Relaxed crystal structures

Ag2TeS2 (C2/m), relaxed in r2SCAN+rVV10:
{"group": "C2/m", "cell": {"a": 7.921, "b": 3.693, "c": 7.514, "beta": 99.18}, "sites": [["Ag", "4i", 0.1677, 0, 0.6082], ["Te", "2a", 0, 0, 0], ["S", "4i", 0.4771, 0, 0.7353]]}

Au2TeSe2 (C2/m), relaxed in r2SCAN+rVV10:
{"group": "C2/m", "cell": {"a": 7.134, "b": 3.838, "c": 8.404, "beta": 97.31}, "sites": [["Au", "4i", 0.1702, 0, 0.5918], ["Te", "2a", 0, 0, 0], ["Se", "4i", 0.5022, 0, 0.7529]]}

Cu2TeS2 (C2/m), relaxed in r2SCAN+rVV10:
{"group": "C2/m", "cell": {"a": 6.954, "b": 3.536, "c": 7.392, "beta": 97.73}, "sites": [["Cu", "4i", 0.1496, 0, 0.614], ["Te", "2a", 0, 0, 0], ["S", "4i", 0.4663, 0, 0.7126]]}

Cu2TeSe2 (C2/m), relaxed in r2SCAN+rVV10:
{"group": "C2/m", "cell": {"a": 7.251, "b": 3.672, "c": 7.649, "beta": 98.62}, "sites": [["Cu", "4i", 0.1538, 0, 0.5911], ["Te", "2a", 0, 0, 0], ["Se", "4i", 0.4711, 0, 0.7113]]}

Cu2TeSe2 (C2/m), relaxed in PBEsol:
{"group": "C2/m", "cell": {"a": 7.181, "b": 3.621, "c": 7.646, "beta": 98.25}, "sites": [["Cu", "4i", 0.1569, 0, 0.5854], ["Te", "2a", 0, 0, 0], ["Se", "4i", 0.4744, 0, 0.7098]]}

Au2TeS2 (C2/m), relaxed in r2SCAN+rVV10:
{"group": "C2/m", "cell": {"a": 6.847, "b": 3.652, "c": 8.315, "beta": 96.48}, "sites": [["Au", "4i", 0.1699, 0, 0.5987], ["Te", "2a", 0, 0, 0], ["S", "4i", 0.496, 0, 0.762]]}
